Relaxed structures from a DFT study of Ga on Si's site next to In on Si's site in Si (Fd-3m)

They can include metastable forms, forms that only their symmetry keeps from distorting, and reference structures, such as a clean host or a free molecule. Many lattices were held, and may come from another functional. Learned potentials proposed many of the starting structures, and made any amorphous part.

A supercell with the defect (1 Ga, 1 In and 214 Si atoms), relaxed in r2SCAN:
216
Lattice="16.3327 0 0 0 0 16.3327 0 -16.3327 0" pbc="T T T"
Si 6.128 -15.651 0.682
Si 11.589 -15.672 0.665
Si 14.31 -12.955 0.661
Si 3.441 -12.894 0.68
Si 8.853 -12.935 0.68
Si 0.682 -10.208 0.681
Si 6.139 -10.199 0.684
Si 11.575 -10.216 0.68
Si 3.403 -7.49 0.685
Si 8.838 -7.502 0.685
Si 14.289 -7.489 0.682
Si 0.677 -4.797 0.715
Si 6.13 -4.766 0.685
Si 11.529 -4.802 0.683
Si 3.44 -2.039 0.717
Si 8.847 -2.043 0.681
Si 0.865 -15.579 0.756
Si 14.201 -2.215 0.771
Si 4.77 -14.289 2.043
Si 10.224 -14.303 2.03
Si 15.681 -14.293 2.044
Si 2.048 -11.565 2.041
Si 7.492 -11.571 2.042
Si 12.943 -11.589 2.028
Si 10.212 -8.854 2.042
Si 4.768 -8.848 2.043
Si 15.653 -8.85 2.042
Si 7.487 -6.13 2.044
Si 12.928 -6.13 2.044
Si 10.202 -3.409 2.043
Si 7.489 -0.681 2.042
Si 2.043 -6.147 2.063
Si 15.649 -3.46 2.097
Si 4.79 -3.405 2.064
Si 2.104 -0.68 2.101
Si 12.916 -0.713 2.056
Si 8.853 -15.654 3.399
Si 14.306 -15.672 3.382
Si 3.444 -15.65 3.444
Si 0.691 -12.922 3.413
Si 6.13 -12.93 3.403
Si 11.577 -12.939 3.395
Si 3.405 -10.207 3.405
Si 8.85 -10.211 3.403
Si 14.291 -10.216 3.397
Si 0.679 -7.502 3.418
Si 6.124 -7.486 3.406
Si 11.569 -7.492 3.403
Si 3.404 -4.766 3.406
Si 8.845 -4.768 3.406
Si 14.288 -4.802 3.442
Si 11.55 -2.05 3.422
Si 0.681 -2.044 3.405
Si 6.142 -2.042 3.419
Si 12.941 -14.303 4.747
Si 2.049 -14.289 4.771
Si 7.492 -14.291 4.761
Si 4.767 -11.569 4.763
Si 10.213 -11.574 4.759
Si 15.653 -11.565 4.767
Si 2.046 -8.851 4.77
Si 12.93 -8.854 4.76
Si 7.487 -8.848 4.763
Si 15.652 -6.151 4.789
Si 4.764 -6.125 4.767
Si 10.209 -6.128 4.763
Si 2.043 -3.404 4.765
Si 7.491 -3.407 4.771
Si 12.928 -3.409 4.769
Si 4.792 -0.681 4.79
Si 10.198 -0.684 4.773
Si 15.656 -0.684 4.765
Si 0.682 -15.652 6.125
Si 11.572 -15.654 6.118
Si 6.14 -15.648 6.135
Si 3.407 -12.925 6.127
Si 8.85 -12.93 6.122
Si 14.291 -12.935 6.118
Si 0.684 -10.206 6.127
Si 6.126 -10.208 6.125
Si 11.568 -10.211 6.122
Si 3.403 -7.484 6.129
Si 8.846 -7.487 6.125
Si 14.286 -7.502 6.133
Si 0.68 -4.767 6.127
Si 6.122 -4.764 6.129
Si 11.565 -4.768 6.127
Si 3.405 -2.042 6.127
Si 8.842 -2.043 6.129
Si 14.29 -2.043 6.125
Si 4.769 -14.288 7.484
Si 10.211 -14.291 7.479
Si 15.653 -14.29 7.483
Si 2.046 -11.56 7.481
Si 7.487 -11.569 7.484
Si 12.93 -11.571 7.479
Si 4.764 -8.845 7.487
Si 10.208 -8.848 7.484
Si 15.652 -8.847 7.485
Si 2.042 -6.12 7.491
Si 7.484 -6.125 7.487
Si 12.927 -6.13 7.484
Si 4.761 -3.402 7.491
Si 10.199 -3.407 7.48
Si 15.652 -3.404 7.485
Si 2.043 -0.68 7.485
Si 7.487 -0.683 7.485
Si 12.929 -0.681 7.483
Si 14.289 -15.651 8.844
Si 3.405 -15.648 8.841
Si 8.836 -15.648 8.832
Si 0.681 -12.915 8.83
Si 6.124 -12.927 8.847
Si 11.568 -12.93 8.842
Si 3.403 -10.203 8.85
Si 8.846 -10.208 8.846
Si 14.287 -10.199 8.833
Si 0.682 -7.487 8.846
Si 6.122 -7.483 8.85
Si 11.566 -7.486 8.847
Si 8.842 -4.764 8.849
Si 14.286 -4.766 8.84
Si 0.678 -2.04 8.845
Si 6.128 -2.041 8.843
Si 11.552 -2.042 8.829
Si 3.395 -4.756 8.859
Si 2.045 -14.269 10.182
Si 7.487 -14.288 10.203
Si 12.928 -14.289 10.202
Si 4.764 -11.565 10.207
Si 10.209 -11.569 10.205
Si 15.653 -11.544 10.181
Si 2.042 -8.84 10.213
Si 7.484 -8.845 10.207
Si 12.928 -8.848 10.204
Si 4.759 -6.119 10.213
Si 10.204 -6.125 10.207
Si 15.643 -6.129 10.202
Si 2.031 -3.388 10.225
Si 7.48 -3.402 10.211
Si 12.907 -3.405 10.181
Si 4.777 -0.672 10.194
Si 10.182 -0.681 10.18
Si 15.651 -0.679 10.203
Si 11.528 -15.65 11.528
Si 0.683 -15.62 11.532
Si 14.291 -12.894 11.53
Si 14.255 -2.04 11.53
Si 6.13 -15.648 11.566
Si 3.405 -12.927 11.567
Si 8.845 -12.926 11.565
Si 0.68 -10.206 11.567
Si 6.122 -10.203 11.568
Si 11.566 -10.207 11.566
Si 3.393 -7.47 11.579
Si 8.842 -7.484 11.569
Si 14.287 -7.49 11.569
Si 0.657 -4.758 11.571
Si 6.112 -4.755 11.577
Si 11.566 -4.766 11.567
Si 3.412 -2.015 11.558
Si 8.844 -2.042 11.567
Si 4.789 -14.27 12.926
Si 10.202 -14.29 12.923
Si 15.657 -14.239 12.87
Si 2.043 -11.568 12.928
Si 7.49 -11.56 12.925
Si 12.931 -11.565 12.924
Si 10.202 -8.851 12.926
Si 4.759 -8.84 12.929
Si 15.652 -8.847 12.929
Si 2.026 -6.104 12.945
Si 7.48 -6.12 12.929
Si 12.908 -6.147 12.929
Si 4.746 -3.387 12.94
Si 10.207 -3.404 12.928
Si 15.548 -3.418 12.911
Si 7.486 -0.68 12.928
Si 12.871 -0.681 12.867
Si 2.077 -0.586 12.894
Si 14.216 -15.58 14.106
Ga 0.897 -2.243 14.073
Si 8.847 -15.652 14.29
Si 3.439 -15.621 14.289
Si 0.682 -12.929 14.29
Si 6.141 -12.915 14.29
Si 11.559 -12.922 14.281
Si 3.405 -10.206 14.291
Si 8.845 -10.206 14.288
Si 14.291 -10.208 14.29
Si 0.677 -7.487 14.294
Si 6.125 -7.486 14.29
Si 11.553 -7.502 14.293
Si 3.398 -4.756 14.313
Si 8.844 -4.767 14.291
Si 14.256 -4.797 14.295
Si 6.126 -2.04 14.293
Si 11.567 -2.044 14.29
Si 12.929 -14.294 15.622
Si 2.102 -14.239 15.648
Si 15.657 -11.568 15.648
Si 10.206 -0.684 15.648
Si 7.489 -14.29 15.651
Si 10.205 -11.566 15.652
Si 4.79 -11.544 15.651
Si 2.043 -8.847 15.652
Si 7.486 -8.847 15.653
Si 12.93 -8.85 15.652
Si 10.182 -6.151 15.652
Si 4.768 -6.128 15.659
Si 15.651 -6.128 15.653
Si 12.875 -3.46 15.655
Si 7.486 -3.404 15.652
Si 4.768 -0.679 15.653
Si 2.058 -3.417 15.756
In 15.55 -0.591 15.755
